Relaxed structures from a DFT study of gaseous Sb(NMe2)2; name: bis(dimethylamido)antimony

They can include metastable forms and fragments. An ion may have rearranged or come apart. Learned potentials proposed many of the starting structures.

The neutral form of Sb(NMe2)2 (4 C, 12 H, 2 N and 1 Sb atoms, doublet), relaxed in ωB97X-D3(BJ):
19
pbc="F F F"
Sb 0.461 -0.801 -1.406
C 0.878 1.666 0.306
N 1.433 0.397 -0.117
C 2.878 0.337 -0.059
H 1.279 2.515 -0.285
H -0.216 1.656 0.196
H 1.112 1.862 1.37
H 3.239 -0.644 -0.41
H 3.235 0.465 0.981
H 3.365 1.121 -0.673
C -1.321 -0.898 1.045
N -1.268 -0.685 -0.387
C -2.507 -0.981 -1.074
H -1.613 -1.937 1.302
H -2.058 -0.219 1.515
H -0.338 -0.695 1.494
H -3.319 -0.316 -0.723
H -2.396 -0.819 -2.158
H -2.845 -2.025 -0.917

The cation of Sb(NMe2)2 (4 C, 12 H, 2 N and 1 Sb atoms, charge +1, singlet), relaxed in ωB97X-D3(BJ):
19
pbc="F F F"
Sb 0.425 -0.734 -1.297
C 1.021 1.482 0.752
N 1.473 0.478 -0.209
C 2.926 0.446 -0.404
H 1.523 2.437 0.529
H -0.06 1.642 0.674
H 1.276 1.191 1.784
H 3.202 -0.275 -1.191
H 3.434 0.143 0.526
H 3.293 1.442 -0.7
C -1.598 -0.488 1.009
N -1.28 -0.811 -0.379
C -2.417 -1.324 -1.151
H -2.169 -1.323 1.445
H -2.215 0.423 1.077
H -0.685 -0.356 1.601
H -3.197 -0.552 -1.249
H -2.103 -1.618 -2.166
H -2.85 -2.205 -0.651

The anion of Sb(NMe2)2 (4 C, 12 H, 2 N and 1 Sb atoms, charge -1, singlet), relaxed in ωB97X-D3(BJ):
19
pbc="F F F"
Sb -0.13 -0.384 -2.02
C 0.21 2.181 -0.371
N 0.928 1.094 -0.988
C 2.087 0.728 -0.211
H 0.846 3.093 -0.286
H -0.676 2.438 -0.972
H -0.143 1.948 0.662
H 2.616 -0.108 -0.693
H 1.838 0.411 0.83
H 2.8 1.581 -0.117
C -0.204 -2.163 0.476
N -1.022 -1.364 -0.403
C -2.079 -0.706 0.325
H -0.803 -2.96 0.976
H 0.274 -1.571 1.294
H 0.602 -2.648 -0.095
H -1.706 -0.032 1.132
H -2.687 -0.096 -0.36
H -2.753 -1.444 0.82
